Relaxed crystal structures

CaBr2·2H2O (C2/m), relaxed in r2SCAN+D3:
{"group": "C2/m", "cell": {"a": 7.887, "b": 9.126, "c": 4.172, "beta": 98.1}, "sites": [["Ca", "2a", 0, 0, 0], ["O", "4g", 0, 0.2528, 0], ["H", "8j", 0.0721, 0.3172, 0.1466], ["Br", "4i", 0.2568, 0, 0.56]]}

Ca(OH)Br (P63mc), relaxed in r2SCAN+D3:
{"group": "P6_3mc", "cell": {"a": 3.909, "c": 10.282}, "sites": [["Ca", "2b", "1/3", "2/3", 0], ["O", "2a", 0, 0, 0.0597], ["H", "2a", 0, 0, 0.1538], ["Br", "2b", "1/3", "2/3", 0.3083]]}

Ca(OH)2 (P-3m1), relaxed in r2SCAN+D3:
{"group": "P-3m1", "cell": {"a": 3.567, "c": 4.766}, "sites": [["Ca", "1a", 0, 0, 0], ["O", "2d", "1/3", "2/3", 0.24], ["H", "2d", "1/3", "2/3", 0.4419]]}

Ca(OH)2·H2O (Pmc21), relaxed in r2SCAN+D3:
{"group": "Pmc2_1", "cell": {"a": 3.424, "b": 6, "c": 6.343}, "sites": [["Ca", "2a", 0, 0.1177, 0], ["O", "2b", 0.5, 0.9415, 0.2145], ["H", "2b", 0.5, 0.7928, 0.1577], ["O", "2a", 0, 0.2787, 0.3703], ["H", "4c", 0.2172, 0.3803, 0.4125], ["O", "2b", 0.5, 0.418, -0.0041], ["H", "2b", 0.5, 0.4544, 0.1438]]}

Ca(OH)2 (Cm), relaxed in r2SCAN+D3:
{"group": "Cm", "cell": {"a": 8.425, "b": 3.25, "c": 3.513, "beta": 93.33}, "sites": [["Ca", "2a", 0, 0, 0], ["O", "2a", 0.0536, 0.5, 0.511], ["H", "2a", 0.1652, 0.5, 0.5912], ["O", "2a", 0.2884, 0, 0.0152], ["H", "2a", 0.288, 0, 0.2901]]}

Ca(OH)2 (Pca21), relaxed in r2SCAN+D3:
{"group": "Pca2_1", "cell": {"a": 6.002, "b": 5.211, "c": 5.963}, "sites": [["Ca", "4a", 0.0704, 0.3031, 0.25], ["O", "4a", 0.3848, 0.0806, 0.1262], ["H", "4a", 0.518, 0.1793, 0.1553], ["O", "4a", 0.2535, 0.5968, -0.0124], ["H", "4a", 0.2827, 0.7801, -0.019]]}

Ca(OH)2·H2O (Pm), relaxed in r2SCAN+D3:
{"group": "Pm", "cell": {"a": 5.936, "b": 3.311, "c": 3.509, "beta": 100.07}, "sites": [["Ca", "1a", 0, 0, 0], ["O", "1b", 0.0806, 0.5, 0.5223], ["H", "1b", 0.2454, 0.5, 0.5573], ["O", "1a", 0.4129, 0, 0.1488], ["H", "2c", 0.5049, 0.2219, 0.0599], ["O", "1b", 0.7001, 0.5, 0.9061], ["H", "1b", 0.641, 0.5, 0.6321]]}
